Relaxed structures: CoSi4

In CoSi4, one Co atom in 6 was replaced by Fe, Ni or Ir. All runs used one cell of 30 atoms, in which the atoms and the lattice relaxed.

CoSi4 (P3121), relaxed in r2SCAN (our DFT code):
{"group": "P3_121", "cell": {"a": 5.713, "c": 7.242}, "sites": [["Co", "3b", 0, 0.6883, "1/6"], ["Si", "3a", 0, 0.3922, "2/3"], ["Si", "3a", 0, 0.9429, "2/3"], ["Si", "6c", 0.232, 0.7506, 0.8879]]}

CoSi4 (P3121), relaxed in PBEsol (our DFT code):
{"group": "P3_121", "cell": {"a": 5.675, "c": 7.236}, "sites": [["Co", "3a", 0, 0.6915, "2/3"], ["Si", "3b", 0, 0.3875, "1/6"], ["Si", "3b", 0, 0.9292, "1/6"], ["Si", "6c", 0.2334, 0.7471, 0.3917]]}

CoSi4 (P3121), relaxed in N12 (VASP):
{"group": "P3_121", "cell": {"a": 5.557, "c": 7.239}, "sites": [["Co", "3a", 0, 0.3022, "2/3"], ["Si", "3b", 0, 0.0917, "1/6"], ["Si", "3b", 0, 0.6108, "1/6"], ["Si", "6c", 0.2353, 0.4947, 0.9354]]}

CoSi4 (P3121), relaxed in r2SCAN+rVV10 (our DFT code):
{"group": "P3_121", "cell": {"a": 5.7, "c": 7.233}, "sites": [["Co", "3a", 0, 0.3112, "2/3"], ["Si", "3b", 0, 0.0588, "1/6"], ["Si", "3b", 0, 0.6082, "1/6"], ["Si", "6c", 0.2322, 0.4819, 0.945]]}

CoSi4 (P3121), relaxed in HSE06 (our DFT code):
{"group": "P3_121", "cell": {"a": 5.683, "c": 7.215}, "sites": [["Co", "3b", 0, 0.6883, "1/6"], ["Si", "3a", 0, 0.3895, "2/3"], ["Si", "3a", 0, 0.9383, "2/3"], ["Si", "6c", 0.2321, 0.7481, 0.8906]]}

Fe substituting for Co in CoSi4 (P3121), 1 in 6, relaxed in r2SCAN (our DFT code):
{"group": "C2", "cell": {"a": 9.872, "b": 5.717, "c": 14.528, "beta": 90.02}, "sites": [["Co", "2b", 0, 0.6891, 0.5], ["Co", "4c", 0.1558, 0.1552, 0.1675], ["Co", "4c", 0.1561, 0.157, 0.6661], ["Fe", "2a", 0, 0.6902, 0], ["Si", "4c", 0.0003, 0.3958, 0.7502], ["Si", "4c", 0.0005, 0.947, 0.75], ["Si", "4c", 0.0266, 0.024, 0.9168], ["Si", "4c", 0.0278, 0.028, 0.4166], ["Si", "4c", 0.1158, 0.6356, 0.3608], ["Si", "4c", 0.1172, 0.6317, 0.8635], ["Si", "4c", 0.1217, 0.3595, 0.0281], ["Si", "4c", 0.1244, 0.3582, 0.5279], ["Si", "4c", 0.1968, 0.7991, 0.0825], ["Si", "4c", 0.1971, 0.8037, 0.5834], ["Si", "4c", 0.24, 0.0066, 0.8054], ["Si", "4c", 0.2409, 0.009, 0.3056]]}

Fe substituting for Co in CoSi4 (P3121), 1 in 6, relaxed in PBEsol (our DFT code):
{"group": "C2", "cell": {"a": 9.808, "b": 5.679, "c": 14.502, "beta": 90.03}, "sites": [["Co", "2a", 0, 0.692, 0], ["Co", "4c", 0.1541, 0.1541, 0.6673], ["Co", "4c", 0.1545, 0.1554, 0.1661], ["Fe", "2b", 0, 0.6935, 0.5], ["Si", "4c", 0.0003, 0.3906, 0.2502], ["Si", "4c", 0.0007, 0.9327, 0.2501], ["Si", "4c", 0.0342, 0.0316, 0.4169], ["Si", "4c", 0.0347, 0.0345, 0.9165], ["Si", "4c", 0.1166, 0.6308, 0.8628], ["Si", "4c", 0.1179, 0.6282, 0.3651], ["Si", "4c", 0.1232, 0.3616, 0.5295], ["Si", "4c", 0.126, 0.3604, 0.0295], ["Si", "4c", 0.1936, 0.8032, 0.5827], ["Si", "4c", 0.1945, 0.806, 0.0835], ["Si", "4c", 0.2425, 0.0084, 0.3039], ["Si", "4c", 0.2432, 0.0098, 0.8037]]}

Fe substituting for Co in CoSi4 (P3121), 1 in 6, relaxed in N12 (VASP):
{"group": "C2", "cell": {"a": 9.579, "b": 5.567, "c": 14.52, "beta": 90.13}, "sites": [["Co", "2b", 0, 0.6985, 0.5], ["Co", "4c", 0.1502, 0.1504, 0.1672], ["Co", "4c", 0.1512, 0.1521, 0.6661], ["Fe", "2a", 0, 0.7005, 0], ["Si", "4c", 0.0004, 0.3915, 0.7504], ["Si", "4c", 0.0012, 0.9098, 0.7502], ["Si", "4c", 0.046, 0.0452, 0.4166], ["Si", "4c", 0.0464, 0.0427, 0.9174], ["Si", "4c", 0.1171, 0.6234, 0.3659], ["Si", "4c", 0.1187, 0.6229, 0.8675], ["Si", "4c", 0.126, 0.3665, 0.0329], ["Si", "4c", 0.1293, 0.3654, 0.5327], ["Si", "4c", 0.1948, 0.8031, 0.0829], ["Si", "4c", 0.1956, 0.8051, 0.5839], ["Si", "4c", 0.2472, 0.0115, 0.3005], ["Si", "4c", 0.2479, 0.0108, 0.8005]]}

Fe substituting for Co in CoSi4 (P3121), 1 in 6, relaxed in r2SCAN+rVV10 (our DFT code):
{"group": "C2", "cell": {"a": 9.85, "b": 5.704, "c": 14.506, "beta": 90.03}, "sites": [["Co", "2a", 0, 0.6895, 0], ["Co", "4c", 0.1555, 0.1551, 0.6675], ["Co", "4c", 0.1558, 0.1566, 0.1661], ["Fe", "2b", 0, 0.6909, 0.5], ["Si", "4c", 0.0003, 0.3952, 0.2501], ["Si", "4c", 0.0005, 0.9451, 0.25], ["Si", "4c", 0.0277, 0.0253, 0.4168], ["Si", "4c", 0.0287, 0.0288, 0.9166], ["Si", "4c", 0.116, 0.635, 0.8611], ["Si", "4c", 0.1173, 0.6314, 0.3636], ["Si", "4c", 0.1219, 0.3598, 0.5283], ["Si", "4c", 0.1245, 0.3584, 0.0281], ["Si", "4c", 0.1964, 0.7997, 0.5826], ["Si", "4c", 0.1969, 0.8038, 0.0834], ["Si", "4c", 0.2403, 0.0067, 0.3053], ["Si", "4c", 0.2412, 0.0088, 0.8053]]}

Fe substituting for Co in CoSi4 (P3121), 1 in 6, relaxed in HSE06 (our DFT code):
{"group": "C2", "cell": {"a": 9.814, "b": 5.684, "c": 14.472, "beta": 90.01}, "sites": [["Co", "2a", 0, 0.6894, 0], ["Co", "4c", 0.1557, 0.1551, 0.6675], ["Co", "4c", 0.1559, 0.1569, 0.1661], ["Fe", "2b", 0, 0.6909, 0.5], ["Si", "4c", 0.0001, 0.3931, 0.2501], ["Si", "4c", 0.0004, 0.9421, 0.2499], ["Si", "4c", 0.0291, 0.026, 0.4168], ["Si", "4c", 0.0303, 0.0305, 0.9166], ["Si", "4c", 0.1162, 0.6329, 0.8623], ["Si", "4c", 0.1175, 0.6286, 0.3648], ["Si", "4c", 0.1222, 0.3617, 0.5298], ["Si", "4c", 0.1255, 0.3599, 0.0293], ["Si", "4c", 0.1958, 0.8051, 0.0835], ["Si", "4c", 0.1959, 0.8005, 0.5823], ["Si", "4c", 0.2409, 0.0075, 0.3042], ["Si", "4c", 0.2424, 0.0098, 0.8042]]}

Ni substituting for Co in CoSi4 (P3121), 1 in 6, relaxed in r2SCAN (our DFT code):
{"group": "C2", "cell": {"a": 9.929, "b": 5.716, "c": 14.489, "beta": 90.08}, "sites": [["Co", "2b", 0, 0.6878, 0.5], ["Co", "4c", 0.1549, 0.1564, 0.1665], ["Co", "4c", 0.1559, 0.1555, 0.6666], ["Ni", "2a", 0, 0.6853, 0], ["Si", "4c", 0.0001, 0.3898, 0.2508], ["Si", "4c", 0.0006, 0.9408, 0.7497], ["Si", "4c", 0.0289, 0.0289, 0.4169], ["Si", "4c", 0.031, 0.0342, 0.9162], ["Si", "4c", 0.1162, 0.6337, 0.3609], ["Si", "4c", 0.1164, 0.638, 0.8566], ["Si", "4c", 0.1249, 0.3553, 0.5264], ["Si", "4c", 0.1283, 0.3498, 0.0257], ["Si", "4c", 0.1953, 0.8044, 0.5832], ["Si", "4c", 0.1966, 0.8079, 0.0859], ["Si", "4c", 0.2397, 0.0086, 0.307], ["Si", "4c", 0.2423, 0.0103, 0.8053]]}

Ni substituting for Co in CoSi4 (P3121), 1 in 6, relaxed in PBEsol (our DFT code):
{"group": "C2", "cell": {"a": 9.871, "b": 5.683, "c": 14.456, "beta": 90.05}, "sites": [["Co", "2b", 0, 0.6907, 0.5], ["Co", "4c", 0.1537, 0.1549, 0.1667], ["Co", "4c", 0.1546, 0.154, 0.6666], ["Ni", "2a", 0, 0.6879, 0], ["Si", "4c", 0.0001, 0.3846, 0.7492], ["Si", "4c", 0.0004, 0.9283, 0.7497], ["Si", "4c", 0.035, 0.0353, 0.4168], ["Si", "4c", 0.0369, 0.041, 0.9162], ["Si", "4c", 0.1165, 0.6299, 0.3624], ["Si", "4c", 0.117, 0.633, 0.8588], ["Si", "4c", 0.1267, 0.3587, 0.5284], ["Si", "4c", 0.131, 0.3539, 0.0279], ["Si", "4c", 0.1929, 0.807, 0.583], ["Si", "4c", 0.194, 0.8092, 0.0858], ["Si", "4c", 0.2423, 0.0099, 0.3053], ["Si", "4c", 0.2445, 0.0111, 0.8035]]}

Ni substituting for Co in CoSi4 (P3121), 1 in 6, relaxed in N12 (VASP):
{"group": "C2", "cell": {"a": 9.712, "b": 5.547, "c": 14.439, "beta": 90.09}, "sites": [["Co", "2a", 0, 0.3032, 0], ["Co", "4c", 0.1508, 0.8481, 0.3333], ["Co", "4c", 0.152, 0.8496, 0.8335], ["Ni", "2b", 0, 0.3067, 0.5], ["Si", "4c", 0.0003, 0.6128, 0.7508], ["Si", "4c", 0.0004, 0.0922, 0.75], ["Si", "4c", 0.0445, 0.9539, 0.0835], ["Si", "4c", 0.0459, 0.9464, 0.5837], ["Si", "4c", 0.1178, 0.378, 0.1344], ["Si", "4c", 0.1186, 0.3761, 0.637], ["Si", "4c", 0.1303, 0.6354, 0.9684], ["Si", "4c", 0.1369, 0.6399, 0.4696], ["Si", "4c", 0.1934, 0.1936, 0.4142], ["Si", "4c", 0.1935, 0.1945, 0.9175], ["Si", "4c", 0.2464, 0.9875, 0.1981], ["Si", "4c", 0.2482, 0.987, 0.6996]]}

Ni substituting for Co in CoSi4 (P3121), 1 in 6, relaxed in r2SCAN+rVV10 (our DFT code):
{"group": "C2", "cell": {"a": 9.91, "b": 5.704, "c": 14.46, "beta": 90.08}, "sites": [["Co", "2b", 0, 0.6882, 0.5], ["Co", "4c", 0.1548, 0.1561, 0.1666], ["Co", "4c", 0.1557, 0.1553, 0.6666], ["Ni", "2a", 0, 0.6857, 0], ["Si", "4c", 0.0001, 0.3891, 0.2508], ["Si", "4c", 0.0005, 0.9392, 0.7497], ["Si", "4c", 0.0297, 0.0298, 0.4169], ["Si", "4c", 0.0317, 0.0351, 0.9162], ["Si", "4c", 0.1163, 0.6333, 0.361], ["Si", "4c", 0.1166, 0.6375, 0.8569], ["Si", "4c", 0.1251, 0.3557, 0.5266], ["Si", "4c", 0.1286, 0.3503, 0.026], ["Si", "4c", 0.195, 0.8048, 0.5831], ["Si", "4c", 0.1962, 0.808, 0.0858], ["Si", "4c", 0.2401, 0.0087, 0.3068], ["Si", "4c", 0.2425, 0.0103, 0.8052]]}

Ni substituting for Co in CoSi4 (P3121), 1 in 6, relaxed in HSE06 (our DFT code):
{"group": "C2", "cell": {"a": 9.886, "b": 5.684, "c": 14.43, "beta": 90.13}, "sites": [["Co", "2b", 0, 0.6874, 0.5], ["Co", "4c", 0.1549, 0.1563, 0.1666], ["Co", "4c", 0.1557, 0.1553, 0.6666], ["Ni", "2a", 0, 0.6848, 0], ["Si", "4c", 0, 0.3872, 0.2508], ["Si", "4c", 0.0006, 0.9361, 0.7496], ["Si", "4c", 0.0314, 0.0312, 0.4169], ["Si", "4c", 0.0334, 0.0383, 0.9162], ["Si", "4c", 0.1165, 0.6362, 0.8581], ["Si", "4c", 0.1166, 0.6311, 0.3624], ["Si", "4c", 0.1262, 0.356, 0.5275], ["Si", "4c", 0.1309, 0.3507, 0.0266], ["Si", "4c", 0.1936, 0.8057, 0.5831], ["Si", "4c", 0.1945, 0.809, 0.0863], ["Si", "4c", 0.241, 0.0095, 0.3057], ["Si", "4c", 0.2438, 0.0113, 0.8038]]}

Ir substituting for Co in CoSi4 (P3121), 1 in 6, relaxed in r2SCAN (our DFT code):
{"group": "C2", "cell": {"a": 9.913, "b": 5.797, "c": 14.568, "beta": 90.16}, "sites": [["Co", "2a", 0, 0.6874, 0], ["Co", "4c", 0.1548, 0.1576, 0.669], ["Co", "4c", 0.1576, 0.1562, 0.1649], ["Ir", "2b", 0, 0.6875, 0.5], ["Si", "4c", 0.0007, 0.3896, 0.2465], ["Si", "4c", 0.0022, 0.9474, 0.2491], ["Si", "4c", 0.0265, 0.0242, 0.9168], ["Si", "4c", 0.0328, 0.0403, 0.414], ["Si", "4c", 0.1147, 0.6334, 0.8617], ["Si", "4c", 0.117, 0.636, 0.3532], ["Si", "4c", 0.1239, 0.3565, 0.0275], ["Si", "4c", 0.1277, 0.3402, 0.5266], ["Si", "4c", 0.1971, 0.8036, 0.0831], ["Si", "4c", 0.1995, 0.8101, 0.5888], ["Si", "4c", 0.2386, 0.0076, 0.8087], ["Si", "4c", 0.2428, 0.0099, 0.3038]]}

Ir substituting for Co in CoSi4 (P3121), 1 in 6, relaxed in PBEsol (our DFT code):
{"group": "C2", "cell": {"a": 9.843, "b": 5.765, "c": 14.547, "beta": 90.29}, "sites": [["Co", "2b", 0, 0.69, 0.5], ["Co", "4c", 0.1535, 0.1565, 0.1692], ["Co", "4c", 0.1559, 0.1546, 0.6648], ["Ir", "2a", 0, 0.6904, 0], ["Si", "4c", 0.0005, 0.3844, 0.7463], ["Si", "4c", 0.0018, 0.9351, 0.7489], ["Si", "4c", 0.0335, 0.0311, 0.4171], ["Si", "4c", 0.039, 0.0467, 0.914], ["Si", "4c", 0.1153, 0.63, 0.3635], ["Si", "4c", 0.1173, 0.6316, 0.8546], ["Si", "4c", 0.1257, 0.3587, 0.5286], ["Si", "4c", 0.1303, 0.3439, 0.0286], ["Si", "4c", 0.1941, 0.8062, 0.5834], ["Si", "4c", 0.1981, 0.8124, 0.0897], ["Si", "4c", 0.2416, 0.0083, 0.307], ["Si", "4c", 0.2452, 0.0101, 0.8019]]}

Ir substituting for Co in CoSi4 (P3121), 1 in 6, relaxed in N12 (VASP):
{"group": "C2", "cell": {"a": 9.609, "b": 5.656, "c": 14.535, "beta": 90.55}, "sites": [["Co", "2a", 0, 0.6952, 0], ["Co", "4c", 0.1508, 0.1541, 0.6694], ["Co", "4c", 0.1528, 0.151, 0.1649], ["Ir", "2b", 0, 0.6975, 0.5], ["Si", "4c", 0, 0.3828, 0.2458], ["Si", "4c", 0.0016, 0.9138, 0.2491], ["Si", "4c", 0.0445, 0.0412, 0.9176], ["Si", "4c", 0.0492, 0.0589, 0.4143], ["Si", "4c", 0.1158, 0.6237, 0.8663], ["Si", "4c", 0.1167, 0.6229, 0.3572], ["Si", "4c", 0.1293, 0.3636, 0.0315], ["Si", "4c", 0.1359, 0.3514, 0.532], ["Si", "4c", 0.1951, 0.8056, 0.084], ["Si", "4c", 0.1989, 0.8125, 0.5911], ["Si", "4c", 0.2464, 0.01, 0.804], ["Si", "4c", 0.2496, 0.5121, 0.7011]]}

Ir substituting for Co in CoSi4 (P3121), 1 in 6, relaxed in r2SCAN+rVV10 (our DFT code):
{"group": "C2", "cell": {"a": 9.891, "b": 5.785, "c": 14.548, "beta": 90.18}, "sites": [["Co", "2a", 0, 0.6879, 0], ["Co", "4c", 0.1546, 0.1573, 0.669], ["Co", "4c", 0.1574, 0.1559, 0.1649], ["Ir", "2b", 0, 0.6877, 0.5], ["Si", "4c", 0.0007, 0.389, 0.2465], ["Si", "4c", 0.0022, 0.946, 0.2491], ["Si", "4c", 0.0273, 0.0252, 0.9168], ["Si", "4c", 0.0335, 0.041, 0.4141], ["Si", "4c", 0.1147, 0.6334, 0.8618], ["Si", "4c", 0.1171, 0.6356, 0.3533], ["Si", "4c", 0.1241, 0.357, 0.0276], ["Si", "4c", 0.128, 0.3405, 0.5268], ["Si", "4c", 0.1968, 0.8039, 0.0831], ["Si", "4c", 0.1995, 0.8102, 0.5889], ["Si", "4c", 0.239, 0.0076, 0.8085], ["Si", "4c", 0.2431, 0.0096, 0.3035]]}

Ir substituting for Co in CoSi4 (P3121), 1 in 6, relaxed in HSE06 (our DFT code):
{"group": "C2", "cell": {"a": 9.866, "b": 5.769, "c": 14.51, "beta": 90.19}, "sites": [["Co", "2a", 0, 0.688, 0], ["Co", "4c", 0.1545, 0.1573, 0.6691], ["Co", "4c", 0.158, 0.1564, 0.1648], ["Ir", "2b", 0, 0.687, 0.5], ["Si", "4c", 0.0011, 0.3871, 0.2465], ["Si", "4c", 0.0026, 0.9437, 0.2491], ["Si", "4c", 0.0284, 0.0267, 0.9167], ["Si", "4c", 0.0348, 0.0424, 0.4143], ["Si", "4c", 0.1144, 0.6313, 0.8628], ["Si", "4c", 0.1179, 0.6325, 0.3547], ["Si", "4c", 0.125, 0.3589, 0.0288], ["Si", "4c", 0.1299, 0.3417, 0.5275], ["Si", "4c", 0.196, 0.8051, 0.0831], ["Si", "4c", 0.198, 0.8104, 0.5893], ["Si", "4c", 0.2394, 0.0089, 0.8075], ["Si", "4c", 0.2444, 0.01, 0.3022]]}
